Relaxed structures from a DFT study of these cases:
- the reaction Ru(EtCp)2 → Ru(EtCp)* + EtCp* (Ru(EtCp)2 = bis(ethylcyclopentadienyl)ruthenium) on amorphous Ta2O5 with 4.7 OH per nm²
- the reaction O-H* + Ru(EtCp)2 → O-Ru(EtCp)* + EtCpH (Ru(EtCp)2 = bis(ethylcyclopentadienyl)ruthenium) on amorphous Ta2O5 with 4.7 OH per nm²
- bis(ethylcyclopentadienyl)ruthenium adsorbed on amorphous Ta2O5 with 4.7 OH per nm²

They can include metastable forms and reference structures, such as a clean host or a free molecule. Learned potentials proposed many of the starting structures, and made any amorphous part.

A slab (C7H20O66RuTa24), relaxed in r2SCAN+rVV10 with the first 49 atoms held:
118
Lattice="11.1278 0 0 -0.443 11.4116 0 0 0 35" pbc="T T F"
H 3.724 9.519 6
H 2.882 7.387 6.176
O 2.842 9.295 6.318
O 2.924 6.495 6.567
H 0.595 9.244 6.573
H 1.854 0.684 7.546
O 0.745 9.534 7.479
H 6.773 5.905 7.679
O 9.882 7.999 7.74
O 7.698 6.181 7.752
O 4.599 10.292 7.785
O 2.536 0.328 8.125
O 4.84 5.154 8.054
Ta 2.679 9.712 8.248
Ta 3.183 6.081 8.387
O 7.596 0.341 8.471
O 9.711 10.951 8.577
H 5.228 4.592 8.747
O 1.61 5.16 8.701
O 10.525 2.332 8.774
O 10.202 5.142 8.752
Ta 9.133 6.652 8.841
O 3.209 7.957 8.753
Ta 5.841 0.005 9.033
O 1.934 2.64 8.963
Ta 10.502 9.309 9.037
O 4.866 1.625 9.154
Ta 9.224 1.087 9.33
Ta 0.372 3.85 9.551
O 7.918 2.576 9.663
O 1.227 9.526 9.707
Ta 3.028 1.444 9.814
O 8.508 8.423 9.819
O 3.427 10.754 9.916
O -0.254 7.551 10.128
O 3.652 5.792 10.381
O 8.093 5.994 10.474
O 5.946 4.169 10.618
O 5.814 10.594 10.649
Ta 7.89 4.029 10.814
O 9.86 3.814 10.904
O 9.649 0.663 11.041
O 5.704 8.032 10.97
O 10.435 9.963 11.014
O 1.763 1.004 11.234
O 3.557 2.826 11.165
O 1.224 3.877 11.188
Ta 7.494 7.897 11.373
O 2.809 8.551 11.393
Ta 0.81 8.429 11.546
Ta 4.331 4.615 11.552
Ta 4.38 9.514 11.608
Ta -0.199 11.407 12.217
O 1.213 6.751 12.385
O 7.686 9.434 12.413
O 3.778 11.213 12.507
O -0.032 2.038 12.565
O 8.021 3.514 12.586
Ta 1.964 2.713 12.718
O 0.984 9.98 12.733
O 10.212 8.11 12.752
O 2.926 4.594 12.943
O 5.372 5.525 12.889
Ta 10.058 3.609 12.965
O 9.945 5.453 13.019
O 7.688 6.832 13.005
O 4.835 9.012 13.344
O 3.586 2.299 13.693
O 9.685 11.181 13.685
O 1.654 0.879 13.763
O 0.801 3.932 13.838
Ta 1.755 5.844 14
O 7.101 0.072 14.099
Ta 3.518 0.391 14.087
Ta 9.652 7.03 14.112
Ta 8.101 10.313 14.069
O 3.068 7.17 14.184
Ta 6.479 5.967 14.332
O 9.418 3.192 14.745
O 0.175 6.655 14.907
O 8.507 8.518 14.859
O 2.875 10.068 14.995
Ta 3.981 8.541 15.132
O 6.294 4.279 15.244
O 8.325 5.706 15.184
O 5.632 7.238 15.286
O 4.872 0.758 15.46
O 2.38 5.284 15.799
Ta 8.027 3.777 15.856
H 0.175 0.188 16.076
Ta 6.605 0.314 16.055
O 5.387 9.704 16.123
O 7.882 10.594 16.053
O 7.434 2.024 16.258
H 1.981 4.541 16.257
H 6.075 9.123 16.476
H 2.966 6.884 16.738
O 3.278 7.81 16.747
H 1.298 11.133 16.74
H 0.767 8.788 16.841
Ru 9.064 9.023 16.773
C 0.835 0.298 16.938
H 1.113 1.352 17.011
H 10.494 6.548 17.322
C -0.105 8.719 17.476
O 8.55 4.266 17.616
C 10.277 7.526 17.721
O 6.366 0.196 17.96
C 10.403 9.815 18.194
C -0.283 11.242 18.223
H 10.412 0.452 18.436
H 8.495 3.663 18.362
H 5.432 10.922 18.416
C 9.165 7.881 18.544
H 8.378 7.209 18.854
C 9.26 9.279 18.864
H 0.402 11.373 19.07
H 8.55 9.849 19.445

A slab (C7H20O66RuTa24), relaxed in r2SCAN+rVV10 with the first 49 atoms held:
118
Lattice="11.1278 0 0 -0.443 11.4116 0 0 0 35" pbc="T T F"
H 3.724 9.519 6
H 2.882 7.387 6.176
O 2.842 9.295 6.318
O 2.924 6.495 6.567
H 0.595 9.244 6.573
H 1.854 0.684 7.546
O 0.745 9.534 7.479
H 6.773 5.905 7.679
O 9.882 7.999 7.74
O 7.698 6.181 7.752
O 4.599 10.292 7.785
O 2.536 0.328 8.125
O 4.84 5.154 8.054
Ta 2.679 9.712 8.248
Ta 3.183 6.081 8.387
O 7.596 0.341 8.471
O 9.711 10.951 8.577
H 5.228 4.592 8.747
O 1.61 5.16 8.701
O 10.525 2.332 8.774
O 10.202 5.142 8.752
Ta 9.133 6.652 8.841
O 3.209 7.957 8.753
Ta 5.841 0.005 9.033
O 1.934 2.64 8.963
Ta 10.502 9.309 9.037
O 4.866 1.625 9.154
Ta 9.224 1.087 9.33
Ta 0.372 3.85 9.551
O 7.918 2.576 9.663
O 1.227 9.526 9.707
Ta 3.028 1.444 9.814
O 8.508 8.423 9.819
O 3.427 10.754 9.916
O -0.254 7.551 10.128
O 3.652 5.792 10.381
O 8.093 5.994 10.474
O 5.946 4.169 10.618
O 5.814 10.594 10.649
Ta 7.89 4.029 10.814
O 9.86 3.814 10.904
O 9.649 0.663 11.041
O 5.704 8.032 10.97
O 10.435 9.963 11.014
O 1.763 1.004 11.234
O 3.557 2.826 11.165
O 1.224 3.877 11.188
Ta 7.494 7.897 11.373
O 2.809 8.551 11.393
Ta 0.81 8.43 11.547
Ta 4.332 4.615 11.551
Ta 4.38 9.514 11.606
Ta -0.203 11.41 12.218
O 1.213 6.752 12.388
O 7.689 9.434 12.412
O 3.779 11.213 12.502
O -0.031 2.039 12.564
O 8.02 3.516 12.586
Ta 1.963 2.713 12.717
O 0.984 9.984 12.734
O 10.22 8.116 12.763
O 2.927 4.594 12.943
O 5.375 5.523 12.888
Ta 10.059 3.616 12.964
O 9.941 5.458 13.017
O 7.694 6.838 13.008
O 4.838 9.015 13.341
O 3.586 2.296 13.687
O 9.678 11.186 13.683
O 1.652 0.88 13.771
O 0.801 3.932 13.839
Ta 1.757 5.842 14
O 7.094 0.073 14.092
Ta 3.52 0.389 14.083
Ta 9.651 7.036 14.119
Ta 8.095 10.315 14.067
O 3.063 7.178 14.184
Ta 6.482 5.967 14.333
O 9.419 3.196 14.74
O 0.17 6.627 14.91
O 8.506 8.523 14.878
O 2.872 10.068 14.996
Ta 3.986 8.544 15.13
O 8.329 5.711 15.188
O 6.298 4.287 15.256
O 5.638 7.244 15.279
O 4.865 0.764 15.454
O 2.391 5.29 15.799
Ta 8.036 3.783 15.86
H 0.559 11.233 15.99
Ta 6.6 0.322 16.05
O 5.39 9.71 16.116
O 7.87 10.608 16.051
O 7.433 2.029 16.247
H 1.968 4.573 16.278
H 0.871 8.596 16.296
H 6.086 9.13 16.453
H 2.996 6.872 16.734
O 3.307 7.799 16.746
Ru 9.235 9.168 16.694
H 10.039 0.998 16.787
H 0.326 2.049 16.751
C 0.143 8.781 17.07
C 0.346 11.372 17.054
C 11.017 1.175 17.239
H 1.76 0.125 17.542
O 8.581 4.249 17.617
H 10.529 6.732 17.585
C -0.222 10.09 17.566
C 10.496 7.798 17.747
O 6.355 0.212 17.952
H 10.872 1.413 18.296
H 8.559 3.632 18.353
H 5.448 10.929 18.424
C 9.908 9.895 18.577
C 9.632 8.496 18.658
H 9.379 10.673 19.107
H 8.88 8.039 19.285

A slab (C14H30O66RuTa24), relaxed in r2SCAN+rVV10 with the first 49 atoms held:
135
Lattice="11.1278 0 0 -0.443 11.4116 0 0 0 35" pbc="T T F"
H 3.724 9.519 6
H 2.882 7.387 6.176
O 2.842 9.295 6.318
O 2.924 6.495 6.567
H 0.595 9.244 6.573
H 1.854 0.684 7.546
O 0.745 9.534 7.479
H 6.773 5.905 7.679
O 9.882 7.999 7.74
O 7.698 6.181 7.752
O 4.599 10.292 7.785
O 2.536 0.328 8.125
O 4.84 5.154 8.054
Ta 2.679 9.712 8.248
Ta 3.183 6.081 8.387
O 7.596 0.341 8.471
O 9.711 10.951 8.577
H 5.228 4.592 8.747
O 1.61 5.16 8.701
O 10.525 2.332 8.774
O 10.202 5.142 8.752
Ta 9.133 6.652 8.841
O 3.209 7.957 8.753
Ta 5.841 0.005 9.033
O 1.934 2.64 8.963
Ta 10.502 9.309 9.037
O 4.866 1.625 9.154
Ta 9.224 1.087 9.33
Ta 0.372 3.85 9.551
O 7.918 2.576 9.663
O 1.227 9.526 9.707
Ta 3.028 1.444 9.814
O 8.508 8.423 9.819
O 3.427 10.754 9.916
O -0.254 7.551 10.128
O 3.652 5.792 10.381
O 8.093 5.994 10.474
O 5.946 4.169 10.618
O 5.814 10.594 10.649
Ta 7.89 4.029 10.814
O 9.86 3.814 10.904
O 9.649 0.663 11.041
O 5.704 8.032 10.97
O 10.435 9.963 11.014
O 1.763 1.004 11.234
O 3.557 2.826 11.165
O 1.224 3.877 11.188
Ta 7.494 7.897 11.373
O 2.809 8.551 11.393
Ta 4.318 4.6 11.542
Ta 4.359 9.53 11.547
Ta 0.81 8.422 11.574
Ta -0.2 11.407 12.216
O 7.685 9.403 12.476
O 3.838 11.231 12.499
O -0.07 2.036 12.63
O 7.977 3.511 12.586
O 1.343 6.826 12.581
Ta 1.902 2.766 12.726
O 1.033 9.99 12.689
O 10.283 8.064 12.779
O 2.873 4.691 12.886
O 5.384 5.485 12.874
O 9.935 5.427 13.013
O 7.71 6.843 13.026
Ta 9.955 3.582 13.076
O 4.775 8.937 13.281
O 1.713 0.894 13.744
O 3.554 2.431 13.724
O 9.772 10.99 13.676
O 0.774 3.958 13.859
O 7.48 0.307 14.112
Ta 3.597 0.499 14.056
Ta 1.795 5.823 14.147
Ta 9.616 7.005 14.122
Ta 8.169 10.199 14.167
Ta 6.484 5.896 14.328
O 9.302 3.293 14.828
O 2.812 7.394 14.761
O 8.729 8.516 14.989
O 0.083 6.427 15.097
Ta 4.152 8.655 15.084
O 3.103 10.238 15.058
H 3.359 4.071 15.24
O 8.297 5.784 15.203
O 5.06 0.969 15.279
O 6.361 4.242 15.254
O 5.53 7.118 15.266
O 6.137 9.714 15.325
O 2.861 4.867 15.471
Ta 6.76 0.509 15.923
H 6.465 9.215 16.085
O 8.249 10.962 16.126
Ta 8.055 3.951 16.16
O 7.547 2.115 16.467
H 1.485 8.953 16.46
H 8.502 10.41 16.871
H 10.178 9.1 16.964
H 2.921 6.65 17.081
O 4.301 8.757 17.056
H -0.154 10.671 17.064
O 9.621 4.599 17.216
H 5.922 5.803 17.212
Ru 0.186 5.912 17.233
C 1.135 8.994 17.492
C -0.219 9.685 17.528
H 4.63 8.005 17.558
O 5.786 11.158 17.59
H 6.895 8.102 17.738
H 5.23 10.361 17.66
C 2.11 6.594 17.783
C 6.68 5.467 17.904
H 8.625 7.922 17.881
H 1.882 9.591 18.029
C 1.146 7.612 18.057
H 6.188 3.301 18.159
H 9.352 4.68 18.161
C 6.881 4.113 18.331
C 7.682 7.768 18.425
H 2.27 4.466 18.458
C 1.753 5.413 18.515
H 10.541 9.816 18.55
C 7.498 6.306 18.666
C 0.193 7.041 18.986
C 0.587 5.698 19.292
C 7.793 4.165 19.426
H 10.447 7.544 19.371
H 7.78 9.689 19.44
C 8.178 5.494 19.616
C 7.662 8.631 19.683
H 0.072 5.011 19.947
H 8.136 3.31 19.993
H 6.717 8.514 20.217
H 8.88 5.846 20.36
H 8.461 8.35 20.373

A slab (C14H30O66RuTa24), relaxed in r2SCAN+rVV10 with the first 49 atoms held:
135
Lattice="11.1278 0 0 -0.443 11.4116 0 0 0 35" pbc="T T F"
H 3.724 9.519 6
H 2.882 7.387 6.176
O 2.842 9.295 6.318
O 2.924 6.495 6.567
H 0.595 9.244 6.573
H 1.854 0.684 7.546
O 0.745 9.534 7.479
H 6.773 5.905 7.679
O 9.882 7.999 7.74
O 7.698 6.181 7.752
O 4.599 10.291 7.785
O 2.536 0.328 8.125
O 4.84 5.154 8.054
Ta 2.679 9.712 8.248
Ta 3.183 6.081 8.387
O 7.596 0.341 8.471
O 9.711 10.951 8.577
H 5.228 4.593 8.747
O 1.61 5.16 8.701
O 10.525 2.332 8.774
O 10.202 5.142 8.752
Ta 9.133 6.652 8.841
O 3.209 7.957 8.753
Ta 5.841 0.005 9.033
O 1.934 2.64 8.963
Ta 10.502 9.309 9.037
O 4.866 1.625 9.154
Ta 9.224 1.087 9.33
Ta 0.371 3.85 9.551
O 7.918 2.576 9.663
O 1.227 9.525 9.707
Ta 3.028 1.444 9.814
O 8.508 8.423 9.819
O 3.427 10.754 9.916
O -0.254 7.551 10.129
O 3.652 5.793 10.381
O 8.093 5.995 10.474
O 5.946 4.169 10.618
O 5.814 10.594 10.649
Ta 7.89 4.029 10.814
O 9.86 3.814 10.904
O 9.649 0.663 11.041
O 5.704 8.032 10.97
O 10.435 9.963 11.014
O 1.763 1.004 11.234
O 3.557 2.826 11.165
O 1.224 3.877 11.188
Ta 7.494 7.897 11.373
O 2.809 8.551 11.393
Ta 4.327 4.608 11.549
Ta 0.81 8.422 11.547
Ta 4.375 9.524 11.604
Ta -0.205 11.405 12.215
O 1.219 6.745 12.385
O 7.718 9.404 12.463
O 3.759 11.227 12.486
O -0.054 2.035 12.566
O 8.002 3.499 12.583
Ta 1.939 2.726 12.718
O 10.221 8.097 12.732
O 0.999 9.988 12.717
O 2.914 4.609 12.94
O 5.378 5.486 12.9
Ta 10.024 3.591 12.983
O 9.949 5.429 12.975
O 7.696 6.827 13.001
O 4.85 9.061 13.349
O 3.545 2.305 13.699
O 9.714 11.105 13.704
O 1.616 0.879 13.758
O 0.782 3.934 13.845
Ta 1.77 5.857 14.011
Ta 3.468 0.375 14.063
Ta 9.662 7 14.087
O 3.012 7.27 14.174
Ta 8.219 10.131 14.163
O 6.71 11.272 14.23
Ta 6.486 5.962 14.332
O 9.37 3.193 14.764
O 0.157 6.614 14.925
O 8.685 8.472 14.974
O 2.864 10.091 14.995
Ta 4.001 8.567 15.122
O 8.335 5.682 15.151
O 5.648 7.278 15.219
O 6.272 4.33 15.34
O 4.831 0.801 15.416
O 2.496 5.343 15.748
H 0.554 1.237 15.898
Ta 8.008 3.791 15.915
Ta 6.529 0.325 16.03
H 0.378 3.871 16.08
O 7.345 2.024 16.219
O 5.332 9.759 16.223
O 8.001 10.723 16.158
H 4.111 3.063 16.359
H 2.305 4.614 16.365
H 10.072 1.034 16.522
H 3.047 6.88 16.688
C -0.005 1.1 16.827
O 3.396 7.794 16.758
H -0.132 10.373 16.796
H 8.306 10.194 16.899
C 0.325 3.644 17.134
H 5.537 9.389 17.089
C 3.96 3.041 17.428
C -0.042 11.207 17.496
C 0.158 2.326 17.666
O 8.422 4.243 17.682
H 0.995 11.242 17.836
H 3.679 0.864 17.871
O 6.448 0.082 17.962
H 4.149 5.195 17.985
H 9.301 4.284 18.092
H 0.455 5.658 18.118
C 3.732 1.881 18.228
C 0.345 4.587 18.216
C 3.987 4.174 18.298
Ru 2.019 3.217 18.44
H 10.461 10.988 18.367
H 6.715 0.809 18.532
C 0.082 2.456 19.09
C 0.192 3.844 19.433
C 3.618 2.304 19.589
C 3.775 3.728 19.641
H -0.035 1.645 19.794
H 3.867 6.532 19.933
H 2.24 5.968 20.295
H 3.44 1.663 20.439
H 0.162 4.256 20.431
C 3.267 5.989 20.665
C 3.789 4.572 20.876
H 4.819 4.618 21.253
H 3.289 6.554 21.597
H 3.205 4.069 21.652
